Relaxed surfaces of LaOs2Ge2 (I4/mmm)

Miller indices refer to the conventional cell with roughly a = 4.3 Å, c = 10.2 Å. A slab's termination, or an adsorbate's site, needn't be the most stable one. Unless it was free, the lattice is the bulk crystal's, which may come from another functional.

A (001) slab (12 Ge, 6 La and 12 Os atoms), relaxed in r2SCAN:
30
Lattice="6.0837 0 0 0 6.0837 0 0 0 30.9493" pbc="T T F"
La 0 0 8.275
Ge 0 3.042 9.148
Ge 3.042 0 9.153
Os 1.565 1.566 10.393
Os 4.519 1.566 10.393
Os 1.565 4.518 10.393
Os 4.519 4.518 10.393
Ge 0 0 11.523
Ge 3.042 3.042 11.65
La 3.042 0 12.881
La 0 3.042 12.879
Ge 0 0 14.27
Ge 3.042 3.042 14.327
Os 1.51 1.521 15.475
Os 4.574 1.521 15.475
Os 1.51 4.563 15.475
Os 4.574 4.563 15.475
Ge 3.042 0 16.622
Ge 0 3.042 16.68
La 0 0 18.07
La 3.042 3.042 18.068
Ge 3.042 0 19.3
Ge 0 3.042 19.426
Os 1.565 1.476 20.556
Os 4.519 1.476 20.556
Os 1.565 4.607 20.556
Os 4.519 4.607 20.556
Ge 0 0 21.801
Ge 3.042 3.042 21.797
La 0 3.042 22.674

A (001) slab (6 Ge, 3 La and 6 Os atoms), relaxed in r2SCAN with the first 5 atoms held:
15
Lattice="4.3019 0 0 0 4.3019 0 0 0 29.58" pbc="T T F"
Ge 2.151 2.151 12.923
Os 2.151 0 14.105
Os 0 2.151 14.105
Ge 0 0 15.288
La 2.151 2.151 16.657
Ge 0 0 7.902
Os 2.151 0 9.048
Os 0 2.151 9.048
Ge 2.151 2.151 10.2
La 0 0 11.481
Ge 0 0 18.039
Os 2.151 0 19.258
Os 0 2.151 19.258
Ge 2.151 2.151 20.55
La 0 0 21.408
